Relaxed surfaces of Ag2BaO4 (I41/a)

Miller indices refer to the conventional cell with roughly a = 6.5 Å, c = 10.2 Å. A slab's termination, or an adsorbate's site, needn't be the most stable one. Unless it was free, the lattice is the bulk crystal's, which may come from another functional.

A (001) slab (12 Ag, 6 Ba and 24 O atoms), relaxed in r2SCAN:
42
Lattice="6.4097 0 0 0 6.4097 0 0 0 31.2356" pbc="T T F"
Ag 0.075 1.603 8.572
O 1.08 3.296 8.744
O 5.48 6.321 8.744
Ba 3.28 4.808 9.092
O 1.626 0.447 9.409
O 4.935 2.76 9.409
Ag 0.108 3.401 10.507
Ag 0.043 6.216 10.507
O 1.876 3.931 11.286
O 4.685 5.685 11.286
Ba 3.28 1.603 11.606
O 1.023 0.077 12.242
O 5.538 3.129 12.242
Ag 1.73 4.807 13.07
Ag 4.831 4.809 13.07
O 4.146 0.13 13.815
O 2.415 3.077 13.815
Ba 0.076 1.603 14.302
O 4.99 3.921 14.855
O 1.571 5.695 14.855
Ag 3.28 0.001 15.618
Ag 3.28 3.206 15.618
O 4.99 0.716 16.381
O 1.571 2.49 16.381
Ba 0.076 4.808 16.934
O 4.146 3.335 17.421
O 2.415 6.282 17.421
Ag 1.73 1.602 18.165
Ag 4.831 1.604 18.165
O 1.023 3.282 18.993
O 5.538 6.334 18.993
Ba 3.28 4.808 19.629
O 1.876 0.726 19.949
O 4.685 2.48 19.949
Ag 0.108 0.196 20.728
Ag 0.043 3.011 20.728
O 1.626 3.652 21.826
O 4.935 5.964 21.826
Ba 3.28 1.603 22.144
O 1.08 0.091 22.492
O 5.48 3.116 22.491
Ag 0.075 4.808 22.663

A (101) slab (16 Ag, 8 Ba and 32 O atoms), relaxed in r2SCAN:
56
Lattice="6.8567 0 0 -0.865 11.3329 0 0 0 26.6811" pbc="T T F"
Ag 4.681 10.474 8.372
O 4.832 8.47 8.543
Ba 4.733 3.058 8.632
O 2.014 3.817 8.803
Ba 0.669 8.67 8.784
O 6.003 1.013 8.999
O 1.905 5.184 8.99
O 0.823 11.16 9.529
O 4.689 5.44 9.644
O 2.624 9.273 10.379
O 6.485 3.646 10.468
Ag 4.431 8.335 10.511
Ag 2.553 11.319 10.529
Ag 0.009 0.155 10.614
O 3.311 2.016 10.594
Ag 1.466 2.846 10.553
Ag 6.404 5.617 10.64
Ag 2.992 5.511 10.699
O -0.556 7.614 10.76
O 5.109 0.179 11.611
O 1.256 5.771 11.682
O -0.016 10.677 12.264
O 0.951 2.223 12.406
O 3.883 5.164 12.456
O 3.993 8.057 12.475
Ba 5.128 2.732 12.647
Ba 1.297 8.356 12.729
Ag 1.916 0.697 13.279
Ag 4.941 6.553 13.402
Ba 1.729 4.518 14.035
Ba 4.695 10.227 13.952
O 2.974 2.087 14.225
O 1.999 10.526 14.207
O 5.906 5.028 14.275
O 6.008 7.906 14.417
O 5.6 1.479 15
O 1.748 7.072 15.07
O -0.309 10.97 15.921
Ag 0.453 1.634 16.041
Ag 3.864 1.739 15.982
Ag 5.391 4.404 16.128
O 3.546 5.234 16.088
Ag -0.009 7.095 16.067
O 0.372 3.605 16.213
Ag 3.439 7.264 16.152
Ag 1.561 10.249 16.17
O 3.368 9.31 16.302
O 2.167 1.811 17.037
O 5.169 7.423 17.152
O 4.952 2.067 17.691
O 0.854 6.238 17.682
O 4.842 3.434 17.878
Ba 5.323 9.913 17.898
Ba 2.124 4.193 18.049
O 1.16 10.113 18.138
Ag 1.311 8.11 18.309

A (110) slab (24 Ag, 12 Ba and 48 O atoms), relaxed in r2SCAN:
84
Lattice="6.8567 0 0 1.73 13.6039 0 0 0 29.397" pbc="T T F"
O 4.741 11.023 7.589
Ag 3.037 11.984 8.002
Ag 6.419 12.034 8.007
O 8.149 13.083 8.281
O 6.457 6.812 8.624
O 5.3 6.173 8.763
Ba 4.364 8.751 8.969
Ba 3.634 1.903 9.112
O 1.162 1.486 9.489
O 1.776 8.439 9.517
O 2.422 3.935 9.736
O 3.032 10.901 9.804
Ag 0.604 3.311 10.187
Ag 0.875 6.771 10.224
Ag 8.063 10.227 10.215
Ag 1.839 13.543 10.183
O 5.575 2.681 10.64
O 6.233 9.605 10.699
O 6.886 5.086 10.911
O 7.56 12.047 10.913
Ba 4.169 5.109 11.255
Ba 4.931 11.931 11.422
O 3.634 0.985 11.63
O 4.486 7.801 11.631
O 2.007 6.768 11.891
O 1.009 0.02 11.968
Ag 1.933 1.723 12.442
Ag 5.367 1.697 12.381
Ag 2.792 8.516 12.419
Ag 6.191 8.511 12.379
O 2.841 3.419 12.983
O 3.635 10.242 13.019
O 7.911 9.263 13.103
O 7.066 2.455 13.157
Ba 0.701 5.085 13.557
Ba 8.355 11.914 13.618
O 4.844 4.988 13.967
O 5.668 11.827 14.004
O 5.195 0.667 14.1
O 6.106 7.429 14.061
Ag 3.406 0.024 14.722
Ag 3.861 3.401 14.698
Ag 4.316 6.778 14.675
Ag 4.726 10.203 14.698
O 2.527 6.135 15.297
O 3.346 12.977 15.336
O 2.878 1.814 15.43
O 3.783 8.578 15.393
Ba 7.02 1.717 15.84
Ba 1.097 8.492 15.779
O 0.656 4.347 16.24
O 1.541 11.142 16.294
O 4.881 3.383 16.414
O 5.817 10.164 16.378
Ag 2.355 5.105 17.016
Ag 5.789 5.079 16.955
Ag 3.26 11.895 17.018
Ag 6.66 11.89 16.978
O 6.712 6.782 17.429
O 5.714 0.034 17.506
O 4.087 5.817 17.767
O 4.965 12.605 17.766
Ba 4.521 8.475 17.975
Ba 3.553 1.693 18.142
O 0.836 1.716 18.486
O 1.892 8.359 18.484
O 3.219 10.801 18.698
O 2.147 4.121 18.757
Ag 6.847 0.031 19.173
Ag 7.117 3.491 19.21
Ag 7.613 6.863 19.214
Ag 1.389 10.179 19.182
O 6.42 9.505 19.593
O 5.3 2.867 19.661
O 6.56 5.316 19.908
O 7.676 11.967 19.88
Ba 4.088 4.899 20.285
Ba 5.087 11.655 20.428
O 2.422 0.629 20.634
O 2.995 13.594 20.773
O 1.303 7.323 21.116
Ag 3.033 8.372 21.39
Ag 6.415 8.421 21.395
O 4.71 9.383 21.808

A (103) slab (32 Ag, 16 Ba and 64 O atoms), relaxed in r2SCAN:
112
Lattice="6.4097 0 0 0 21.8093 0 0 0 27.9211" pbc="T T F"
O 3.52 6.598 8.076
Ag 4.956 8.047 8.207
O 4.894 11.652 8.153
O 6.157 6.282 8.301
O 0.068 9.267 8.32
O 3.462 16.479 8.499
Ba 4.789 14.231 8.936
Ba 1.304 3.817 9.084
O 0.532 20.096 9.143
O 1.922 20.067 9.139
O 5.681 2.13 9.172
Ag 6.278 0.224 9.349
O 2.556 12.882 9.28
Ag 6.282 10.904 9.429
Ag 4.663 5.784 9.522
O 3.832 9.161 9.467
Ag 3.422 11.102 9.468
Ag 1.827 16.358 9.494
Ag 2.624 0.136 9.711
Ba 1.632 7.641 9.754
Ba 4.757 18.398 9.761
O 2.913 2.092 10.208
O 6.391 16.161 10.279
O 3.004 5.254 10.516
O 6.27 12.636 10.486
Ag 4.71 2.789 10.808
O 4.048 20.734 10.806
Ag 1.609 13.56 10.89
O 5.875 6.317 11.046
O 0.656 9.824 10.967
O 2.615 17.362 11.02
O 0.08 3.579 11.344
O 3.352 14.518 11.256
O 3.181 10.927 11.493
O 0.186 21.805 11.477
Ba 1.626 19.633 12.037
Ba 4.803 8.662 12.096
O 5.716 18.057 12.217
Ag 0.011 16.178 12.331
O 2.48 7.16 12.404
Ag 3.267 16.126 12.448
Ag 4.868 21.626 12.407
O 3.875 3.408 12.534
Ag 0.027 5.196 12.541
Ag 3.15 5.269 12.513
Ag 1.528 10.709 12.518
O 0.692 14.303 12.506
Ba 1.625 1.842 12.8
Ba 4.818 12.685 12.818
O 3.119 21.376 13.399
O 6.248 10.407 13.586
O 3.138 17.758 13.595
O 6.304 6.851 13.685
O 5.697 0.817 13.915
O 3.953 14.98 13.909
Ag 4.835 18.784 13.89
O 0.712 4.039 14.006
Ag 1.575 7.88 14.031
O 2.457 11.684 14.012
O 0.106 19.814 14.236
O 3.271 8.907 14.326
O 0.162 16.258 14.335
O 3.291 5.289 14.523
Ba 4.785 3.013 15.121
Ba 1.592 13.98 15.103
O 2.535 1.448 15.387
O 5.718 12.362 15.415
Ag 4.882 15.955 15.403
Ag 3.26 21.396 15.408
Ag 6.383 21.468 15.38
Ag 1.542 5.038 15.514
Ag 3.142 10.538 15.473
O 3.93 19.505 15.517
Ag 6.398 10.487 15.591
O 0.693 8.607 15.704
Ba 1.607 18.003 15.826
Ba 4.783 7.032 15.884
O 6.224 4.86 16.444
O 3.229 15.738 16.429
O 6.33 1.277 16.577
O 3.058 12.146 16.665
O 3.795 9.303 16.902
O 0.534 20.348 16.875
Ag 4.801 13.105 17.031
O 5.754 16.84 16.955
Ag 1.7 2.066 17.113
O 2.362 5.931 17.115
O 0.14 14.029 17.435
O 3.406 21.41 17.405
O 0.019 10.503 17.642
O 3.497 2.763 17.713
Ag 3.786 4.719 18.21
Ba 1.653 8.266 18.16
Ba 4.778 19.024 18.167
Ag 4.582 10.307 18.428
Ag 1.747 20.881 18.399
Ag 2.987 15.563 18.453
Ag 0.128 15.76 18.492
O 2.577 17.503 18.454
Ag 0.132 4.631 18.572
O 3.853 13.783 18.641
O 0.729 2.725 18.749
Ba 5.106 1.038 18.837
O 4.487 6.598 18.782
O 5.878 6.569 18.778
Ba 1.62 12.434 18.985
O 2.948 10.186 19.422
O 6.342 17.397 19.602
O 0.253 20.383 19.62
Ag 1.453 18.618 19.714
O 1.515 15.012 19.768
O 2.89 20.067 19.845

A (111) slab (40 Ag, 20 Ba and 80 O atoms), relaxed in r2SCAN:
140
Lattice="12.1234 0 0 -5.3457 16.8147 0 0 0 26.1696" pbc="T T F"
O 7.425 13.107 7.009
O 6.428 13.034 7.911
Ag -2.907 12.721 8.002
O 2.699 3.227 8.149
Ag 4.393 12.725 8.142
O 3.983 3.039 8.175
Ba 0.856 10.407 8.456
Ba 9.629 1.919 8.601
O 3.416 10.945 8.685
O -0.681 8.466 8.822
O 2.661 16.671 8.85
O 6.679 8.776 8.974
Ag 5.013 9.805 8.979
O -1.357 11.87 8.996
O 3.244 0.602 9.096
Ag 1.537 1.592 9.138
O -0.166 2.538 9.058
O 7.827 3.913 9.096
O 2.873 13.765 9.206
Ag 9.331 5.401 9.296
Ag 1.045 14.666 9.314
Ba 5.794 1.309 9.513
Ba -2.879 9.485 9.487
O 4.425 7.308 9.705
O 1.913 8.432 9.686
O -4.351 15.934 9.837
Ag 3.877 15.428 9.859
Ag 6.402 7.082 9.979
Ag 0.346 7.243 9.982
Ag -2.339 15.697 10.03
O 10.457 0.125 10.113
O 8.365 7.046 10.182
O -1.15 5.994 10.311
O -0.375 15.738 10.294
Ba 3.582 4.728 10.438
O 5.493 10.903 10.644
Ba 7.061 13.217 10.554
O 0.547 11.285 10.939
Ag -1.006 12.568 10.858
O -2.56 13.863 10.857
O 2 2.484 11.022
O 6.117 5.376 10.991
Ag 3.384 8.417 11.016
Ag 7.721 4.143 11.097
O 9.294 2.903 11.159
O 1.405 6.015 11.199
O 4.783 14.266 11.236
Ag 12.078 0.09 11.265
Ba 3.117 12.066 11.377
Ba -0.254 3.76 11.506
O 8.059 10.902 11.597
O 4.619 2.452 11.726
O -1.656 9.6 11.838
O 7.051 1.231 11.886
Ag 6.479 9.715 11.945
Ag 0.338 9.587 12.026
Ag 9.044 1.183 12.153
Ag 3.044 1.285 12.195
O 4.903 8.523 12.338
O 2.33 9.575 12.26
O 11.019 1.211 12.538
O 1.475 0.095 12.574
Ba 9.713 7.009 12.592
O -0.678 13.218 12.734
Ba 0.871 15.53 12.667
O 7.946 4.74 13.017
Ag -2.656 10.846 13.038
O 3.437 16.199 13.015
Ag 6.044 2.448 13.132
O 3.273 5.403 13.093
Ag 1.694 6.647 13.085
O 0.116 7.891 13.077
Ag 5.083 15.054 13.085
O 7.566 8.554 13.153
O 6.729 13.91 13.155
O 4.067 0.076 13.436
Ba -2.828 14.578 13.503
Ba 5.799 6.285 13.578
O 4.493 12.083 13.631
O 1.914 13.199 13.596
O -1.514 4.771 13.832
O 1.059 3.719 13.91
Ag 0.344 12.009 13.975
Ag 6.468 12.111 14.017
Ag 3.051 3.707 14.144
Ag 9.033 3.58 14.225
O 5.044 3.694 14.332
O -3.662 12.063 14.283
O -1.23 10.842 14.444
O 7.453 2.392 14.572
Ba 3.643 9.534 14.663
Ba 0.272 1.228 14.793
Ag 3.435 13.204 14.905
O 5.384 15.843 14.933
O 1.984 7.279 14.971
O 6.219 10.391 15.01
Ag 7.791 9.151 15.072
O 1.389 10.81 15.148
O 2.842 2.009 15.23
Ag 0.004 4.877 15.154
O 9.395 7.918 15.179
Ag 4.395 0.726 15.311
O 0.604 16.246 15.313
O 10.019 2.391 15.526
Ba 8.451 0.077 15.615
Ba -0.193 8.566 15.732
O 4.539 7.3 15.859
O -1.582 14.371 15.876
O 7.148 6.248 15.987
O 5.055 13.169 16.056
Ag 0.382 14.412 16.14
Ag 3.043 6.051 16.188
Ag 9.111 6.212 16.191
O 2.395 14.175 16.332
Ag 6.289 14.681 16.311
O 1.476 4.862 16.484
O -1.036 5.986 16.464
Ba 6.268 3.809 16.682
Ba -2.405 11.985 16.657
Ag 6.182 7.893 16.873
Ag -3.001 15.443 16.856
Ag 1.852 11.702 17.031
O -4.83 16.344 16.963
O 7.686 9.381 17.074
O 3.555 10.756 17.112
O 0.144 12.692 17.074
O 4.746 1.424 17.174
Ag 10.5 3.489 17.19
O 8.833 4.518 17.196
O 4.07 4.828 17.347
O 7.506 13.437 17.32
O -0.027 2.349 17.484
Ba 5.883 11.375 17.569
Ba 2.533 2.887 17.714
Ag 11.119 0.569 18.027
O 0.69 10.067 18.02
O -0.594 10.255 17.994
Ag 6.296 0.573 18.167
O 9.084 0.26 18.258
O 8.088 0.187 19.16

A (211) slab (32 Ag, 16 Ba and 64 O atoms), relaxed in r2SCAN:
112
Lattice="11.3659 0 0 2.571 13.4703 0 0 0 26.8454" pbc="T T F"
O 2.833 0.833 8.43
Ag 0.783 0.688 8.476
O 4.399 7.742 8.757
Ba 5.419 1.782 8.905
O 10.507 3.67 8.996
Ba 6.857 8.469 8.979
O 11.765 10.636 9.039
O 7.625 3.567 9.114
O 8.925 10.29 9.125
O 10.298 0.649 9.177
Ag 9.096 2.248 9.216
O 3.647 12.24 9.209
Ag 9.931 5.574 9.348
Ag 5.629 12.462 9.308
O 2.379 5.724 9.367
Ag 4.326 5.887 9.369
O 6.335 5.96 9.403
Ag 10.526 9.085 9.361
Ag 11.081 12.428 9.383
O 7.579 12.724 9.416
O 7.732 0.805 9.516
O 9.295 7.488 9.48
Ba 2.89 9.622 9.56
Ba 1.761 3.371 9.679
O 12.131 8.053 9.687
O 4.346 3.942 9.98
O 5.634 10.62 10.057
Ag 7.237 4.74 10.674
Ag 8.506 11.477 10.671
O 10.232 5.538 11.333
O 11.434 12.301 11.39
O 5.138 1.85 11.563
Ba 1.456 6.605 11.721
O 6.485 8.611 11.691
Ba 2.682 13.196 11.691
O 2.259 1.569 11.774
O 3.6 8.337 11.886
Ag 3.856 0.363 11.998
O 8.203 3.552 11.991
Ag 4.552 3.727 11.965
Ag 5.191 7.114 12.048
O 9.47 10.281 11.985
Ag 5.823 10.47 12.044
Ag 10.198 3.685 12.062
O 0.829 3.874 12.104
Ag 11.468 10.447 12.115
O 6.789 5.92 12.239
O 2.105 10.608 12.159
O 8.026 12.644 12.242
Ba 7.576 0.962 12.386
O 3.923 5.592 12.372
Ba 8.922 7.667 12.377
O 5.154 12.333 12.403
O 10.217 1.84 12.813
O 11.467 8.623 12.909
Ag 1.803 2.689 13.382
Ag 3.097 9.456 13.464
O 4.799 3.522 13.936
O 6.049 10.305 14.033
O 13.683 13.282 14.442
Ba 7.344 4.478 14.469
O 12.343 6.553 14.474
Ba 8.69 11.183 14.459
O 9.477 6.225 14.607
O 10.811 12.972 14.603
O 2.796 1.538 14.686
Ag 4.798 1.699 14.73
O 4.072 8.271 14.741
Ag 10.443 1.675 14.802
Ag 11.075 5.031 14.797
Ag 6.068 8.46 14.783
Ag 12.41 11.782 14.847
O 6.796 1.864 14.861
Ag 11.714 8.419 14.88
O 8.063 8.593 14.854
O 1.3 3.808 14.96
Ba 3.445 5.54 15.124
O 2.641 10.576 15.071
O 9.781 3.534 15.155
Ba 4.789 12.419 15.154
O 11.128 10.295 15.282
O 6.034 6.607 15.512
O 7.403 13.314 15.455
Ag 7.76 0.668 16.174
Ag 9.029 7.405 16.172
O 10.632 1.525 16.788
O 11.92 8.203 16.866
O 4.135 4.092 17.158
Ba 3.139 8.774 17.167
Ba 2.011 2.523 17.285
O 8.534 11.34 17.329
O 6.971 4.657 17.366
O 9.931 6.185 17.442
O 11.258 12.892 17.429
Ag 5.74 3.06 17.484
Ag 11.94 6.258 17.477
O 2.521 6.422 17.478
Ag 6.335 6.571 17.498
Ag 7.757 13.187 17.462
Ag 13.208 13.153 17.538
Ag 7.17 9.897 17.63
O 3.824 13.375 17.636
O 7.341 1.856 17.721
O 8.641 8.578 17.731
O 5.968 11.496 17.668
O 4.501 1.509 17.806
O 5.759 8.475 17.849
Ba 9.409 3.677 17.866
Ba 10.847 10.363 17.94
O 11.867 4.403 18.089
O 13.433 11.312 18.415
Ag 4.117 11.457 18.37

A (103) slab (16 Ag, 8 Ba and 32 O atoms), relaxed in r2SCAN with the first 22 atoms held:
56
Lattice="6.4097 0 0 -3.2048 10.9047 0 0 0 28.2526" pbc="T T F"
O 0.102 10.549 11.779
Ba 1.602 8.288 12.426
O -0.697 6.73 12.696
Ag 0 4.855 12.804
Ag 3.205 4.855 12.804
Ag -1.602 10.308 12.804
O 0.697 2.98 12.912
Ba 4.807 1.423 13.182
O 3.103 10.066 13.829
O 3.103 6.495 13.949
O 2.508 0.334 14.328
O 3.902 3.725 14.304
Ag -1.602 7.482 14.316
O 0.102 8.469 14.683
O 0.102 4.898 14.803
Ba 1.602 2.637 15.45
O 5.713 1.079 15.72
Ag 4.807 4.656 15.828
Ag 0 10.109 15.828
Ag 3.205 10.109 15.828
O 3.902 8.234 15.936
Ba 1.602 6.676 16.206
O 0.309 6.255 8.365
O 4.926 0.511 8.5
O 2.919 6.013 8.548
Ag 1.723 7.724 8.514
O 3.247 8.943 8.658
Ba 4.742 3.076 9.324
O 2.548 1.666 9.615
O 0.562 8.842 9.712
Ag 0.205 10.784 9.748
Ag 1.478 5.412 9.777
Ag 3.072 10.594 9.755
Ba -1.583 7.219 10.021
O -0.165 1.424 10.796
O -0.131 4.776 10.798
Ag 1.594 2.312 11.239
O -2.498 9.476 11.24
O 2.65 5.976 11.319
O 3.336 3.229 11.639
O 3.126 4.495 16.797
O 3.05 0.812 17.012
O 0.551 8.857 17.275
Ag 4.772 1.791 17.363
O -0.762 5.615 17.417
O 0.051 2.702 17.794
O 3.221 10.101 17.903
Ba -1.637 7.93 18.445
Ag 0.315 4.511 18.7
Ag 2.934 4.272 18.794
O 1.822 5.961 18.834
Ag 1.388 9.894 18.767
O 3.875 2.53 18.977
Ba 1.631 1.089 19.28
O -0.273 9.744 19.749
O 1.476 3.643 20.081

A (314) slab (28 Ag, 14 Ba and 56 O atoms), relaxed in r2SCAN with the first 36 atoms held:
98
Lattice="6.8567 0 0 -0.865 19.3633 0 0 0 26.7637" pbc="T T F"
O 5.576 11.133 11.329
Ag 5.791 4.573 11.488
Ag 5.359 14.255 11.488
O 5.142 17.377 11.646
O 1.833 0.366 11.827
Ba 6.008 0.793 11.886
O 0.311 13.496 11.891
O -0.002 6.167 12.072
Ag 0.432 11.536 12.284
Ag 3.861 11.536 12.284
O 0.867 16.904 12.495
Ba 2.579 2.915 12.682
O -0.103 3.342 12.74
O 0.554 9.575 12.676
O 2.58 5.695 12.921
Ag 2.363 8.817 13.08
Ag 1.93 18.498 13.08
O 2.146 11.939 13.238
O 4.829 14.291 13.419
O 4.172 8.058 13.483
Ba 2.147 14.718 13.478
O 3.859 0.729 13.664
Ag 0.865 6.098 13.876
Ag 4.293 6.098 13.876
O 4.728 11.466 14.087
O 4.415 4.137 14.268
Ba 5.575 16.84 14.274
O 2.893 17.267 14.332
O 6.44 0.257 14.513
Ag 6.224 3.378 14.672
Ag 5.791 13.06 14.672
O 6.007 6.5 14.83
O 1.833 8.853 15.011
O 1.176 2.62 15.075
Ba 6.008 9.28 15.07
O -0.002 14.654 15.256
Ba 5.542 0.125 7.964
O 3.055 1.267 8.122
O 5.566 2.705 8.171
O 0.643 7.956 8.291
O 0.462 5.134 8.615
O 1.029 11.45 8.72
Ag 5.954 6.573 8.766
Ba 5.421 11.126 8.784
Ag 5.576 15.591 8.809
O 4.687 8.073 8.857
O 6.007 17.565 8.889
Ag 0.432 3.182 9.08
Ag 3.86 2.895 9.158
O 0.53 8.745 9.441
O 0.538 1.242 9.533
O 5.638 13.694 9.513
Ba 1.652 13.822 9.602
O 1.719 16.642 9.713
Ag 2.392 0.519 9.874
Ag 1.923 10.159 9.906
O 2.164 3.534 10.018
O 4.791 5.621 10.104
Ba 2.299 6.346 10.066
O 3.337 19.014 10.179
O 3.117 11.661 10.426
Ag 3.431 17.032 10.645
Ag 0.042 17.196 10.67
O 4.721 3.032 11.006
O 2.848 8.828 11.144
O 3.536 15.052 11.092
Ba 5.478 8.326 11.309
Ag 1.303 0.648 15.49
Ag 4.728 0.621 15.489
O 1.737 5.988 15.687
O -0.063 11.787 15.836
Ba 2.615 11.543 15.964
O 0.533 18.061 15.995
O 2.633 14.243 16.145
Ag 2.826 7.579 16.234
Ag 2.4 17.32 16.295
O 3.018 1.06 16.433
O 5.618 3.474 16.575
Ba 2.989 3.831 16.715
O 4.245 16.6 16.681
Ag 0.901 14.775 17.043
Ag 4.348 14.641 17.123
O 3.508 9.292 17.188
O 5.722 0.565 17.263
O 3.911 6.423 17.394
Ba 6.473 5.877 17.506
O 4.476 12.696 17.554
Ag 6.698 2.247 17.705
Ag 6.225 11.806 17.796
O 6.061 15.097 18.055
O 1.105 10.972 18.222
Ba 5.947 17.708 18.178
O 0.886 3.731 18.326
Ag 5.163 8.886 18.305
Ag 1.716 9.037 18.271
O 1.828 17.005 18.256
O 1.98 15.674 18.54
O 0.072 8.192 18.938

A (211) slab (16 Ag, 8 Ba and 32 O atoms), relaxed in r2SCAN with the first 26 atoms held:
56
Lattice="6.8567 0 0 -2.1309 11.1643 0 0 0 26.2457" pbc="T T F"
O -0.511 8.966 11.261
Ba 0.216 0.174 11.697
O 4.077 4.719 11.696
O 4.924 1.946 11.866
Ag 2.363 3.742 12.042
Ag 5.791 3.742 12.042
O 1.827 7.394 11.964
Ag 1.297 9.324 12.042
O 2.899 0.09 12.12
O -0.198 5.539 12.218
O 0.649 2.766 12.388
Ba 4.51 7.31 12.387
O 3.106 9.682 12.823
Ag 3.861 1.268 13.423
O 2.484 4.018 14.022
Ba 1.081 6.39 14.458
O -1.915 10.935 14.458
O -1.068 8.162 14.627
O 4.823 2.446 14.725
Ag 4.293 4.376 14.803
Ag -0.2 9.958 14.803
Ag 3.228 9.958 14.803
O 3.764 6.307 14.881
O 2.798 0.591 14.979
Ba 0.649 2.362 15.149
O 1.514 8.982 15.149
Ag 6.032 0.672 8.296
O 5.457 2.699 8.466
Ba 4.119 5.06 8.946
O 1.272 9.647 8.962
O 1.947 6.833 9.101
O 4.267 10.041 9.089
Ag 2.969 8.542 9.166
O 0.937 1.315 9.274
Ag 0.38 3.22 9.318
Ag -0.459 8.646 9.251
O -0.194 5.101 9.386
O 4.698 7.532 9.411
Ba 3.399 1.119 9.753
O 2.223 3.564 10.042
Ag 0.853 6.228 10.649
O -0.734 4.739 15.505
Ag 4.711 7.525 16.196
O 3.331 10.216 16.783
O 2.029 3.362 17.147
Ba 4.031 1.535 17.285
O 1.041 6.081 17.304
O -1.141 8.711 17.419
O -0.162 1.323 17.5
Ag -0.663 5.075 17.465
Ag 2.794 5.113 17.506
Ag -1.659 10.66 17.458
O 3.63 6.915 17.75
Ba 1.45 8.675 17.85
O 4.518 4.17 17.876
O 0.179 10.948 18.057

A (105) slab (24 Ag, 12 Ba and 48 O atoms), relaxed in r2SCAN with the first 31 atoms held:
84
Lattice="6.4097 0 0 -3.2048 16.83 0 0 0 27.2635" pbc="T T F"
O 3.103 16.759 11.525
Ba 4.807 5.804 11.819
O 0.697 7.385 11.833
O -0.102 3.463 12.049
Ag 1.602 0.834 12.064
Ag 0 9.249 12.064
Ag 3.205 9.249 12.064
O 0.102 15.034 12.079
O -0.697 11.113 12.295
Ba 1.602 12.693 12.309
O 3.307 1.739 12.603
O 2.508 4.527 12.751
Ag -1.602 14.612 13.044
O 3.902 7.867 13.337
O 3.103 10.656 13.485
O 0.697 1.282 13.793
Ba 1.602 16.531 13.779
Ag 0 3.146 14.024
Ag 3.205 3.146 14.024
O 0.102 8.932 14.039
Ag -1.602 11.561 14.024
O 3.103 14.19 14.008
O -0.697 5.01 14.254
Ba 1.602 6.591 14.269
O 0.102 12.466 14.562
O -0.697 15.254 14.71
Ag -1.602 8.51 15.003
O 3.902 1.765 15.296
O 3.103 4.553 15.444
Ba 1.602 10.428 15.738
O 3.902 12.009 15.752
Ba 1.751 0.939 7.882
O 3.669 2.705 7.863
O -0.114 15.597 8.124
O 3.29 10.314 8.173
Ag 3.126 4.497 8.31
Ag 1.639 14.706 8.257
O 2.557 6.425 8.388
Ba 4.554 8.116 8.366
O 2.714 16.51 8.595
O 3.384 13.94 8.703
Ag 0.147 4.565 8.868
Ag 1.672 10.033 9.2
O -0.226 6.503 9.321
O 0.89 2.758 9.49
O 0.563 13.46 9.595
Ba -1.659 11.936 9.729
Ag 1.554 7.047 10.044
O -0.121 9.611 10.047
Ag -0.151 15.288 10.122
Ag 3.392 15.352 10.126
Ba 4.843 1.817 10.227
O 2.503 0.362 10.338
O 3.411 4.125 10.262
O 3.314 7.825 10.651
O 2.582 10.699 10.867
Ag 1.671 3.672 11.143
O -2.49 13.919 11.412
O 0.184 2.926 16.003
Ag 4.826 5.389 16.008
O 3.146 8.164 15.958
Ag -0.071 13.838 15.991
Ag 3.297 13.899 16.01
Ba 1.612 0.43 16.294
O 2.605 15.739 16.294
O 0.157 6.158 16.607
O -0.77 9.095 16.734
Ag 4.896 2.329 16.919
O 0.434 12.383 17.279
O -0.09 15.22 17.532
O 3.91 5.767 17.732
Ba 1.705 4.245 17.807
Ag 0.264 7.739 17.837
Ag 3.04 7.531 17.918
Ag 1.414 16.556 17.875
O 3.418 1.503 17.996
O 3.481 13.458 17.96
Ba -1.63 11.246 18.114
O 2.276 9.422 18.292
Ag 1.518 13.894 18.439
O -0.14 0.825 18.493
O 5.986 2.163 18.635
O 1.004 9.347 18.876
O 1.515 6.655 18.996
